Relaxed surfaces of BiMg2O4 (Fd-3m)

Miller indices refer to the conventional cell with roughly a = 8.8 Å. A slab's termination, or an adsorbate's site, needn't be the most stable one. Unless it was free, the lattice is the bulk crystal's, which may come from another functional.

A (100) slab (8 Bi, 16 Mg and 32 O atoms), relaxed in RPBE:
56
Lattice="9.0331 0 0 0.0001 9.0331 0 0 0 23.4898" pbc="T T F"
Bi 5.625 7.469 7.156
O 5.969 5.454 7.713
O 4.686 2.256 8.251
O 1.916 8.99 8.275
Mg 4.409 4.302 8.371
O 0.125 6.952 8.446
O 6.808 8.794 8.357
Mg 6.625 1.771 8.463
O 8.551 1.946 8.508
O 2.609 4.953 8.535
Mg 2.147 6.871 8.546
Mg 8.926 8.994 8.497
O 4.131 7.545 8.581
Bi 7.889 5.528 9.342
Bi 3.401 0.912 9.356
Mg 0.012 2.297 10.445
O 4.483 4.614 10.427
O 6.824 2.101 10.496
Mg 2.242 4.497 10.493
O 8.874 0.121 10.588
O 2.241 2.249 10.579
O 2.367 6.738 10.633
Mg 4.585 6.82 10.589
O 0.184 4.34 10.744
O 6.737 6.819 10.726
Mg 6.794 8.901 10.714
O 4.668 9.004 10.816
Bi 5.607 3.334 11.684
Bi 1.053 7.898 11.747
O 2.259 4.366 12.659
O 4.705 6.893 12.681
Mg 2.255 2.23 12.786
O 0.1 2.3 12.775
Mg 0.112 4.42 12.837
O 6.743 8.921 12.848
O 2.325 0.072 12.885
O 4.393 2.131 12.911
O 8.94 6.577 12.902
Mg 6.785 6.702 12.933
Mg 4.576 8.975 12.937
O 6.81 4.491 12.966
Bi 3.364 5.752 13.959
Bi 7.919 1.128 14.136
O 4.224 0.157 14.879
O 7.096 6.245 14.923
Mg 4.521 2.086 14.968
Mg 6.456 4.422 15.01
Mg 0.003 6.681 14.988
Mg 2.248 8.972 14.974
O 2.302 2.074 15.055
O 0.441 4.55 15.053
O 6.563 2.417 15.225
O 2.043 6.948 15.174
O 0.151 8.809 15.153
O 4.237 4.193 15.404
Bi 1.925 3.724 16.218

A (100) slab with C added as an adsorbate (8 Bi, 1 C, 16 Mg and 32 O atoms), relaxed in RPBE with the first 33 atoms held:
57
Lattice="9.0331 0 0 0.0001 9.0331 0 0 0 23.4898" pbc="T T F"
Bi 5.625 7.469 5.906
O 5.969 5.454 6.463
O 4.686 2.256 7.001
O 1.916 8.99 7.025
Mg 4.409 4.302 7.121
O 6.808 8.794 7.107
Mg 6.625 1.771 7.213
O 0.125 6.952 7.196
Mg 8.926 8.994 7.247
O 8.551 1.946 7.258
O 2.609 4.953 7.285
Mg 2.147 6.871 7.296
O 4.131 7.545 7.331
Bi 3.401 0.912 8.106
Bi 7.889 5.528 8.092
O 6.824 2.101 9.246
Mg 0.012 2.297 9.195
Mg 2.242 4.497 9.243
O 4.483 4.614 9.177
O 8.874 0.121 9.338
O 2.241 2.249 9.329
Mg 4.585 6.82 9.339
O 2.367 6.738 9.383
O 0.184 4.34 9.494
O 6.737 6.819 9.476
Mg 6.794 8.901 9.464
O 4.668 9.004 9.566
Bi 5.607 3.334 10.434
Bi 1.053 7.898 10.497
O 2.259 4.366 11.409
O 4.705 6.893 11.431
O 0.1 2.3 11.525
O 6.743 8.921 11.598
Mg 2.297 2.248 11.403
Mg 0.099 4.459 11.432
Mg 4.317 8.937 11.51
Mg 6.756 6.508 11.623
O 8.888 6.55 11.693
O 6.946 4.45 11.797
O 2.373 0.189 11.886
O 4.356 2.069 11.89
C 6.591 0.302 12.773
Bi 3.419 5.545 12.818
O 5.601 0.164 13.516
Bi 8.364 1.72 13.45
Mg 8.977 7.082 13.682
Mg 6.74 4.602 13.84
O 7.163 6.426 13.775
O 1.987 6.811 13.789
Mg 2.198 8.799 13.883
Mg 4.769 2.134 13.954
O 0.266 9.026 14.226
O 0.668 3.16 14.264
O 6.677 2.763 14.38
O 3.8 3.849 14.601
O 3.199 1.147 14.862
Bi 2.295 2.856 15.657

A (100) slab with C added as an adsorbate (8 Bi, 1 C, 16 Mg and 32 O atoms), relaxed in RPBE with the first 33 atoms held:
57
Lattice="9.0331 0 0 0.0001 9.0331 0 0 0 23.4898" pbc="T T F"
Bi 5.625 7.469 5.906
O 5.969 5.454 6.463
O 4.686 2.256 7.001
O 1.916 8.99 7.025
Mg 4.409 4.302 7.121
O 6.808 8.794 7.107
Mg 6.625 1.771 7.213
O 0.125 6.952 7.196
Mg 8.926 8.994 7.247
O 8.551 1.946 7.258
O 2.609 4.953 7.285
Mg 2.147 6.871 7.296
O 4.131 7.545 7.331
Bi 3.401 0.912 8.106
Bi 7.889 5.528 8.092
O 6.824 2.101 9.246
Mg 0.012 2.297 9.195
Mg 2.242 4.497 9.243
O 4.483 4.614 9.177
O 8.874 0.121 9.338
O 2.241 2.249 9.329
Mg 4.585 6.82 9.339
O 2.367 6.738 9.383
O 0.184 4.34 9.494
O 6.737 6.819 9.476
Mg 6.794 8.901 9.464
O 4.668 9.004 9.566
Bi 5.607 3.334 10.434
Bi 1.053 7.898 10.497
O 2.259 4.366 11.409
O 4.705 6.893 11.431
O 0.1 2.3 11.525
O 6.743 8.921 11.598
Mg 2.234 2.208 11.395
Mg 0.15 4.427 11.518
O 6.889 4.502 11.637
Mg 6.74 6.725 11.612
O 2.296 0.042 11.71
O 4.343 2.197 11.746
O 8.934 6.588 11.653
Mg 4.593 8.972 11.754
Bi 3.804 5.299 12.616
Bi 7.948 1.099 12.986
O 6.843 6.31 13.623
O 4.009 0.276 13.699
Mg 7.099 4.379 13.722
Mg 8.734 6.786 13.689
Mg 2.281 8.463 13.719
Mg 4.556 2.114 13.883
O 0.093 4.679 13.906
O 2.434 6.39 13.992
O 0.338 8.611 14.031
O 6.459 2.579 14.061
O 3.071 3.395 14.369
Bi 1.735 4.689 15.222
O 0.495 1.039 17.608
C 0.57 8.935 17.556

A (100) slab with C added as an adsorbate (8 Bi, 1 C, 16 Mg and 32 O atoms), relaxed in RPBE with the first 33 atoms held:
57
Lattice="9.0331 0 0 0.0001 9.0331 0 0 0 23.4898" pbc="T T F"
Bi 5.625 7.469 5.906
O 5.969 5.454 6.463
O 4.686 2.256 7.001
O 1.916 8.99 7.025
Mg 4.409 4.302 7.121
O 6.808 8.794 7.107
Mg 6.625 1.771 7.213
O 0.125 6.952 7.196
Mg 8.926 8.994 7.247
O 8.551 1.946 7.258
O 2.609 4.953 7.285
Mg 2.147 6.871 7.296
O 4.131 7.545 7.331
Bi 3.401 0.912 8.106
Bi 7.889 5.528 8.092
O 6.824 2.101 9.246
Mg 0.012 2.297 9.195
Mg 2.242 4.497 9.243
O 4.483 4.614 9.177
O 8.874 0.121 9.338
O 2.241 2.249 9.329
Mg 4.585 6.82 9.339
O 2.367 6.738 9.383
O 0.184 4.34 9.494
O 6.737 6.819 9.476
Mg 6.794 8.901 9.464
O 4.668 9.004 9.566
Bi 5.607 3.334 10.434
Bi 1.053 7.898 10.497
O 2.259 4.366 11.409
O 4.705 6.893 11.431
O 0.1 2.3 11.525
O 6.743 8.921 11.598
Mg 2.225 2.163 11.393
Mg 0.082 4.45 11.435
Mg 4.564 9.009 11.534
Mg 6.755 6.665 11.577
O 6.997 4.494 11.662
O 8.911 6.555 11.734
O 2.406 0.001 11.904
O 4.183 1.934 12.04
Bi 3.774 5.414 12.615
Bi 7.869 1.186 12.97
O 6.586 6.372 13.642
Mg 8.441 6.915 13.718
Mg 7.006 4.477 13.771
Mg 2.013 8.586 13.839
Mg 4.558 2.255 13.922
O 0.108 8.682 14.051
O 6.362 2.714 14.217
O 2.519 6.559 14.155
O 8.996 5.001 14.348
O 2.994 3.395 14.785
O 2.952 1.164 14.876
C 2.367 2.277 15.276
Bi 1.602 5.115 15.535
O 1.372 2.412 16.006

A (100) slab with C added as an adsorbate (8 Bi, 1 C, 16 Mg and 32 O atoms), relaxed in RPBE with the first 33 atoms held:
57
Lattice="9.0331 0 0 0.0001 9.0331 0 0 0 23.4898" pbc="T T F"
Bi 5.625 7.469 5.906
O 5.969 5.454 6.463
O 4.686 2.256 7.001
O 1.916 8.99 7.025
Mg 4.409 4.302 7.121
O 6.808 8.794 7.107
Mg 6.625 1.771 7.213
O 0.125 6.952 7.196
Mg 8.926 8.994 7.247
O 8.551 1.946 7.258
O 2.609 4.953 7.285
Mg 2.147 6.871 7.296
O 4.131 7.545 7.331
Bi 3.401 0.912 8.106
Bi 7.889 5.528 8.092
O 6.824 2.101 9.246
Mg 0.012 2.297 9.195
Mg 2.242 4.497 9.243
O 4.483 4.614 9.177
O 8.874 0.121 9.338
O 2.241 2.249 9.329
Mg 4.585 6.82 9.339
O 2.367 6.738 9.383
O 0.184 4.34 9.494
O 6.737 6.819 9.476
Mg 6.794 8.901 9.464
O 4.668 9.004 9.566
Bi 5.607 3.334 10.434
Bi 1.053 7.898 10.497
O 2.259 4.366 11.409
O 4.705 6.893 11.431
O 0.1 2.3 11.525
O 6.743 8.921 11.598
Mg 2.262 2.22 11.421
Mg 0.139 4.409 11.531
Mg 4.552 8.989 11.513
O 2.397 0.114 11.698
O 6.909 4.464 11.698
O 8.924 6.56 11.663
Mg 6.753 6.661 11.69
O 4.349 2.066 11.864
Bi 3.384 5.66 12.807
Bi 7.787 1.226 12.89
O 7.085 6.284 13.718
Mg 8.988 6.795 13.709
Mg 1.891 8.948 13.666
O 0.233 4.297 13.843
Mg 7.189 4.352 13.779
O 2.017 6.977 13.789
Mg 4.41 2.527 13.869
O 8.991 8.857 13.938
O 2.578 1.662 14.212
O 6.364 2.588 14.17
O 3.468 4.178 14.633
Bi 1.613 3.336 15.171
O 5.26 8.147 16.286
C 6.057 7.447 16.704

A (311) slab (16 Bi, 32 Mg and 64 O atoms, net moment 0.1 μB), relaxed in r2SCAN:
112
Lattice="10.8235 0 0 -3.6078 11.9659 0 0 0 25.1183" pbc="T T F"
Mg 6.491 0.333 7.496
O 6.546 5.221 7.82
O 5.68 8.319 7.833
O 7.269 2.02 8.003
O 4.456 11.322 8.021
O 1.197 11.787 7.979
Bi -1.042 4.562 8.077
O 1.951 2.231 8.248
O 0.174 8.205 8.233
Bi -2.951 10.529 8.194
O 0.888 5.162 8.291
Mg 3.336 0.964 8.605
Mg 0.601 10.027 8.612
Mg 2.479 4.048 8.733
Mg 1.591 6.966 8.741
Mg 7.063 7.011 8.672
Mg 8.933 1.092 8.876
Bi 6.274 3.591 8.909
Bi 4.483 9.461 8.925
O -1.145 11.081 8.959
O 3.322 5.902 9.122
O 4.355 2.908 9.198
O 2.507 8.957 9.198
O 8.902 6.057 9.299
O 8.025 8.773 9.33
O 10.617 0.094 9.397
O 9.861 2.844 9.383
Mg -0.963 7.826 9.819
Mg 0.86 1.927 9.882
O 1.904 3.627 10.647
O 6.422 6.809 10.57
O 8.238 0.874 10.748
O 2.75 1.051 10.654
O 7.251 3.813 10.703
O 0.863 7.003 10.654
O 0.155 9.617 10.664
O 5.465 9.81 10.702
Bi 6.22 0.259 10.834
Bi 4.403 6.214 10.9
Mg 8.103 5.701 11.186
Mg 7.19 8.662 11.194
Mg 3.627 2.734 11.306
Mg 9.016 2.714 11.289
Mg 1.839 8.707 11.302
Mg 6.285 11.718 11.286
Bi -0.968 11.135 11.401
Bi 0.85 5.148 11.636
O -1.942 7.573 11.694
O -2.876 10.542 11.828
O -0.015 1.614 11.88
O -1.166 4.556 11.884
O 5.345 1.77 12.017
O 4.514 4.416 12.043
O 3.526 7.788 12.022
O 2.751 10.481 11.997
Mg 6.318 3.502 12.562
Mg 4.506 9.551 12.556
O 8.072 2.573 13.122
O 7.298 5.266 13.097
O 6.31 8.637 13.075
O 5.478 11.284 13.101
O 1.166 8.497 13.235
O 0.015 11.439 13.238
O 2.876 2.512 13.29
O 1.942 5.481 13.424
Bi -0.85 7.905 13.483
Bi 0.968 1.918 13.717
Mg 4.538 1.336 13.832
Mg 8.985 4.346 13.816
Mg 1.808 10.34 13.83
Mg 7.196 10.32 13.812
Mg 3.633 4.392 13.924
Mg 2.72 7.353 13.932
Bi 6.421 6.84 14.218
Bi 8.212 0.829 14.284
O 6.193 0.214 14.37
O 5.358 3.244 14.416
O 3.572 9.241 14.415
O 0.858 0.036 14.464
O -0.155 3.436 14.454
O -0.863 6.051 14.464
O 4.402 6.245 14.548
O -1.904 9.427 14.471
Mg -0.86 11.127 15.236
Mg 0.963 5.228 15.299
O 3.815 0.994 15.721
O 0.962 10.21 15.735
O 2.799 4.281 15.788
O 1.922 6.997 15.82
O 8.317 4.097 15.92
O 6.468 10.145 15.92
O 7.501 7.152 15.996
O 1.145 1.972 16.16
Bi 6.341 3.592 16.193
Bi 4.549 9.463 16.209
Mg 1.89 11.961 16.242
Mg 3.76 6.042 16.447
Mg -1.591 6.088 16.377
Mg -2.479 9.006 16.385
Mg 0.272 0.124 16.513
Mg -0.601 3.027 16.506
O -0.888 7.892 16.827
Bi 2.951 2.524 16.925
O -0.174 4.849 16.885
O -1.951 10.823 16.871
Bi 1.042 8.491 17.041
O 9.626 1.266 17.14
O 6.368 1.731 17.097
O 3.554 11.034 17.115
O 5.144 4.734 17.286
O 4.277 7.833 17.298
Mg 7.941 0.755 17.623

A (310) slab (16 Bi, 32 Mg and 64 O atoms, net moment 1.5 μB), relaxed in r2SCAN:
112
Lattice="8.8374 0 0 0 13.9731 0 0 0 25.7913" pbc="T T F"
Mg 6.328 3.692 7.5
O 4.446 3.584 7.617
Bi 3.202 1.951 7.883
O 6.363 5.557 7.964
Bi 5.602 9.029 8.079
O 2.482 12.518 8.223
Mg 4.283 5.514 8.347
O 6.37 12.622 8.336
O 7.255 2.381 8.376
O 2.361 5.718 8.388
Mg 4.459 12.519 8.458
O 4.215 10.449 8.553
O 0.12 7.829 8.72
Mg 6.744 0.501 8.753
O 0.003 0.571 8.819
O 4.547 0.698 8.907
Mg 2.159 7.539 8.943
O 4.351 7.564 8.911
Mg 0.06 2.544 9.4
Bi 7.773 6.236 9.393
O 2.1 2.715 9.495
Bi 1.166 13.13 9.546
Mg 8.818 9.586 9.643
O 1.936 9.389 9.703
O 6.806 9.728 9.655
O 0.001 4.537 10.101
Mg 2.144 4.742 10.064
Mg 6.688 11.823 10.083
O 8.789 11.596 10.183
O 4.273 4.968 10.362
Bi 3.407 10.417 10.598
O 4.6 12.092 10.551
Bi 5.583 3.368 10.712
O 6.569 13.958 10.842
Mg 4.461 0.15 10.919
O 2.27 6.791 10.893
Mg 4.46 6.956 10.872
O 2.317 0.04 10.998
O 6.554 7.041 10.973
O 0.035 2.169 11.402
Mg 2.172 2.068 11.512
O 4.548 8.986 11.552
Mg 6.641 9.025 11.578
O 8.701 9.12 11.643
O 4.238 2.048 11.676
O 1.962 4.039 12.013
Mg 8.726 4.092 12.136
O 6.81 11.063 12.071
Mg 0.063 11.106 12.218
O 2.181 11.19 12.174
O 6.621 4.254 12.34
Bi 7.757 0.705 12.411
Bi 1.105 7.637 12.353
O 8.712 6.06 12.838
Mg 6.64 6.267 12.87
O 4.594 6.544 12.898
O 0.182 13.009 12.892
Mg 2.219 13.295 12.918
O 4.291 13.501 12.95
O 2.202 1.337 13.447
Bi 3.33 4.895 13.381
Bi 5.523 11.931 13.429
Mg 4.307 1.499 13.649
O 6.595 8.369 13.611
Mg 4.48 8.458 13.569
O 2.394 8.499 13.719
O 6.367 1.555 13.783
O 8.658 3.542 14.11
O 4.287 10.448 14.142
Mg 2.224 10.538 14.208
O 0.129 10.574 14.235
Mg 6.591 3.521 14.273
O 4.445 3.437 14.375
O 6.732 5.55 14.791
O 2.137 12.522 14.815
Mg 0.037 5.441 14.867
Mg 0.042 12.607 14.912
O 6.685 12.769 14.889
O 2.151 5.609 14.951
Bi 1.162 2.219 15.074
O 0.176 7.468 15.243
Bi 7.825 9.146 15.187
O 8.69 0.621 15.426
O 4.37 7.967 15.606
Mg 6.559 0.85 15.721
O 4.42 1.053 15.684
Mg 2.266 7.747 15.705
O 2.387 9.836 16.134
Mg 4.399 9.979 16.144
O 6.354 10.17 16.088
Bi 5.586 6.435 16.245
O 6.514 2.88 16.291
Mg 4.476 3.045 16.383
Bi 3.35 13.33 16.398
Mg 6.575 12.025 16.842
O 0.13 4.892 16.878
O 8.765 11.998 16.873
O 4.418 5.018 16.961
Mg 2.325 5.085 17.036
O 4.539 11.737 17.063
O 8.634 9.11 17.235
Mg 0.038 7.042 17.33
Mg 8.698 0.077 17.44
O 2.835 3.206 17.41
O 1.951 6.938 17.448
O 6.776 13.846 17.396
O 6.9 7.022 17.582
Bi 1.179 10.536 17.708
O 1.937 0.033 17.829
Bi 7.616 3.644 17.903
O 0.02 2.01 18.169
Mg 1.902 1.898 18.288

A (311) slab (16 Bi, 32 Mg and 64 O atoms, net moment 2.1 μB), relaxed in r2SCAN with the first 48 atoms held:
112
Lattice="10.8235 0 0 -3.6078 11.9659 0 0 0 24.5614" pbc="T T F"
O 9.118 1.118 10.186
O 7.314 7.1 10.186
Bi 6.314 3.535 10.337
Bi 4.51 9.518 10.337
Mg 0 0 10.67
Mg 5.412 0 10.67
Mg -0.902 2.991 10.67
Mg -1.804 5.983 10.67
Mg 3.608 5.983 10.67
Mg -2.706 8.974 10.67
Bi 2.706 2.448 11.003
Bi 0.902 8.431 11.003
O -0.099 4.865 11.154
O -1.903 10.848 11.154
O 6.314 1.725 11.445
O 0.705 1.844 11.373
O 5.313 5.044 11.445
O 4.51 7.708 11.445
O -1.099 7.827 11.373
O 3.509 11.027 11.445
Mg 8.118 0.816 12.002
Mg 6.314 6.799 12.002
O 9.118 2.571 12.559
O 2.903 5.77 12.632
O 8.118 5.889 12.559
O 7.314 8.554 12.559
O 1.099 11.753 12.632
O 6.314 11.872 12.559
O 3.706 2.749 12.85
O 1.903 8.732 12.85
Bi 0.902 5.167 13.001
Bi -0.902 11.15 13.001
Mg 0 1.632 13.335
Mg 5.412 1.632 13.335
Mg 4.51 4.623 13.335
Mg -1.804 7.615 13.335
Mg 3.608 7.615 13.335
Mg 2.706 10.606 13.335
Bi 8.118 4.079 13.668
Bi 6.314 10.062 13.668
O 7.117 0.514 13.819
O 5.313 6.497 13.819
O 6.117 3.476 14.037
O 4.313 9.459 14.037
O 1.705 0.693 14.11
O 0.902 3.357 14.11
O -0.099 6.676 14.11
O -0.902 9.34 14.11
O 8.17 2.565 7.433
O 7.322 5.371 7.433
O 6.395 8.543 7.411
O 5.549 11.379 7.408
Bi 0.798 1.871 7.494
Bi -1.013 7.854 7.493
O 2.749 2.461 7.737
O 0.934 8.439 7.744
O 2.04 5.512 7.754
O 0.239 11.492 7.755
Mg 8.874 4.308 8.146
Mg 7.077 10.292 8.143
Mg 4.35 1.344 8.17
Mg 3.465 4.277 8.17
Mg 2.544 7.332 8.17
Mg 1.664 10.253 8.17
Bi 8.166 0.826 8.36
Bi 6.358 6.817 8.361
O 6.216 0.241 8.712
O 5.083 3.165 8.738
O 4.41 6.225 8.713
O 3.285 9.149 8.717
O 0.864 0.152 8.757
O -0.108 3.342 8.756
O -0.951 6.127 8.755
O -1.907 9.326 8.756
Mg 0.804 5.139 9.238
Mg -0.996 11.12 9.241
O 3.647 0.899 10.069
O 8.306 4.136 10.077
O 2.631 4.258 10.069
O 1.84 6.881 10.07
O 6.512 10.123 10.066
O 0.83 10.24 10.069
Mg 2.716 2.45 14.799
Mg 0.913 8.434 14.8
O 3.694 4.253 15.249
O 2.724 7.472 15.249
O 4.529 1.49 15.251
O 1.892 10.236 15.25
O 10.14 1.425 15.444
O 8.339 7.41 15.445
Bi 8.128 0.82 15.66
Bi 6.322 6.802 15.665
Mg 5.374 3.253 15.843
Mg 3.571 9.235 15.842
Mg 1.168 0.267 16.056
Mg 0.218 3.415 16.057
Mg -0.639 6.252 16.058
Mg -1.585 9.394 16.057
O 9.367 4.456 16.284
O 7.565 10.439 16.284
O 1.032 5.207 16.414
O -0.771 11.188 16.417
O 1.616 2.12 16.46
Bi 2.941 5.782 16.531
O -0.184 8.102 16.461
Bi 1.138 11.765 16.532
O 7.013 2.265 16.737
O 6.192 4.974 16.741
O 5.203 8.254 16.741
O 4.391 10.965 16.735
Mg 7.792 3.981 17.085
Mg 5.989 9.966 17.084

A (100) slab (16 Bi, 32 Mg and 64 O atoms, net moment 2.9 μB), relaxed in r2SCAN with the first 56 atoms held:
112
Lattice="6.249 0 0 0 12.498 0 0 0 31.1509" pbc="T T F"
O 3.295 0 11.649
O 6.078 0 11.649
O 3.295 6.249 11.649
O 6.078 6.249 11.649
Mg 4.687 1.562 11.769
Mg 4.687 4.687 11.769
Mg 4.687 7.811 11.769
Mg 4.687 10.936 11.769
O 3.295 3.124 11.89
O 6.078 3.124 11.89
O 3.295 9.373 11.89
O 6.078 9.373 11.89
Bi 1.562 0 12.874
Bi 1.562 6.249 12.874
O 4.687 1.733 13.858
O 4.687 4.516 13.858
O 4.687 7.982 13.858
O 4.687 10.765 13.858
Mg 0 3.124 13.979
Mg 3.124 3.124 13.979
Mg 0 9.373 13.979
Mg 3.124 9.373 13.979
O 1.562 1.733 14.1
O 1.562 4.516 14.1
O 1.562 7.982 14.1
O 1.562 10.765 14.1
Bi 4.687 0 15.083
Bi 4.687 6.249 15.083
O 0.171 3.124 16.067
O 2.954 3.124 16.067
O 0.171 9.373 16.067
O 2.954 9.373 16.067
Mg 1.562 1.562 16.188
Mg 1.562 4.687 16.188
Mg 1.562 7.811 16.188
Mg 1.562 10.936 16.188
O 0.171 0 16.309
O 2.954 0 16.309
O 0.171 6.249 16.309
O 2.954 6.249 16.309
Bi 4.687 3.124 17.293
Bi 4.687 9.373 17.293
O 1.562 1.391 18.277
O 1.562 4.858 18.277
O 1.562 7.64 18.277
O 1.562 11.107 18.277
Mg 0 0 18.398
Mg 3.124 0 18.398
Mg 0 6.249 18.398
Mg 3.124 6.249 18.398
O 4.687 1.391 18.518
O 4.687 4.858 18.518
O 4.687 7.64 18.518
O 4.687 11.107 18.518
Bi 1.562 3.124 19.502
Bi 1.562 9.373 19.502
O 0.247 3.125 7.395
O 2.878 3.125 7.395
O 0.247 9.374 7.395
O 2.878 9.374 7.395
Mg 1.562 1.579 7.52
Mg 1.562 4.67 7.52
Mg 1.562 7.828 7.52
Mg 1.562 10.919 7.52
O 0.378 0 7.595
O 2.747 0 7.595
O 0.378 6.249 7.595
O 2.747 6.249 7.595
Bi 4.687 3.125 8.356
Bi 4.687 9.373 8.356
Mg 3.144 0 9.554
Mg 6.229 0 9.554
O 1.562 1.427 9.621
O 1.562 4.822 9.621
Mg 3.144 6.249 9.554
Mg 6.229 6.249 9.554
O 1.562 7.676 9.621
O 1.562 11.071 9.621
O 4.687 1.467 9.653
O 4.687 4.782 9.653
O 4.687 7.716 9.653
O 4.687 11.031 9.653
Bi 1.562 3.125 10.748
Bi 1.562 9.374 10.748
Mg 4.687 1.503 20.524
O 3.266 6.228 20.485
O 6.107 6.228 20.485
Mg 4.686 7.752 20.524
O 3.267 12.477 20.485
O 6.107 12.477 20.485
Mg 4.686 4.758 20.589
Mg 4.687 11.007 20.589
O 3.356 3.096 20.752
O 6.017 3.096 20.751
O 3.356 9.345 20.751
O 6.017 9.345 20.752
Bi 1.562 0.187 21.841
Bi 1.562 6.436 21.841
Mg 3.149 3.416 22.713
Mg 6.224 3.416 22.712
Mg 3.149 9.665 22.712
Mg 6.224 9.665 22.713
O 1.562 4.507 22.821
O 1.562 10.756 22.821
O 4.687 4.704 22.856
O 4.686 10.953 22.856
O 3.264 1.532 23.298
O 6.106 1.532 23.295
O 3.267 7.781 23.295
O 6.109 7.781 23.298
Bi 4.686 0.306 24.099
Bi 4.687 6.555 24.099
